Relaxed structures from a DFT study of the gas-phase reaction Ru(tmm)(CO)2 + HOSiH2OSiH2OH → RuH(OSiH2OSiH2OH)(tmm)(CO)2; second reactant: a molecular model of a pair of neighbouring silanols, surface modeled: silica, tmm: trimethylenemethane

They can include metastable forms and fragments. Learned potentials proposed many of the starting structures.

A free molecule (6 C, 12 H, 5 O, 1 Ru and 2 Si atoms, triplet), relaxed in ωB97X-D3(BJ):
26
pbc="F F F"
Ru -0.999 0.281 0.006
C 0.625 0.639 -2.901
H -0.279 0.889 -3.461
H 1.351 -0.032 -3.366
C 0.861 1.182 -1.611
C 2.071 0.884 -0.931
H 2.845 0.288 -1.426
H 2.247 1.264 0.077
C -0.107 2.078 -1.016
H 0.221 2.687 -0.171
H -0.83 2.548 -1.687
C -2.064 -0.108 -1.48
O -2.726 -0.332 -2.388
C -2.35 -0.413 1.124
O -3.243 -0.718 1.763
H -1.851 1.554 0.271
O 0.307 0.779 1.507
Si 0.39 -0.053 2.867
H 1.616 0.28 3.638
H -0.812 0.103 3.734
O 0.479 -1.693 2.543
Si 0.293 -2.565 1.198
H 1.361 -3.588 1.117
H -1.055 -3.163 1.101
O 0.393 -1.603 -0.176
H 1.254 -1.188 -0.331

The reactants' complex (6 C, 12 H, 5 O, 1 Ru and 2 Si atoms, singlet), relaxed in ωB97X-D3(BJ):
26
pbc="F F F"
Ru -0.484 -0.741 -0.725
C -0.061 -1.257 -2.831
H -0.711 -2.035 -3.241
H 1 -1.349 -3.079
C -0.607 0.051 -2.616
C -1.959 0.087 -2.141
H -2.378 1.05 -1.836
H -2.676 -0.636 -2.541
C 0.277 0.945 -1.901
H -0.101 1.947 -1.669
H 1.343 0.9 -2.151
C 1.152 -1.427 0
O 2.145 -1.853 0.366
C -1.485 -2.34 -0.287
O -2.095 -3.268 -0.039
O 1.495 1.383 0.933
H 1.88 1.634 0.089
Si -0.133 1.002 0.925
H -1.38 -0.16 0.523
H -0.892 2.235 0.602
O -0.36 0.623 2.502
Si 0.63 0.718 3.811
H 0.781 2.151 4.173
H 0.018 -0.049 4.916
O 2.086 0.024 3.506
H 2.515 0.365 2.71
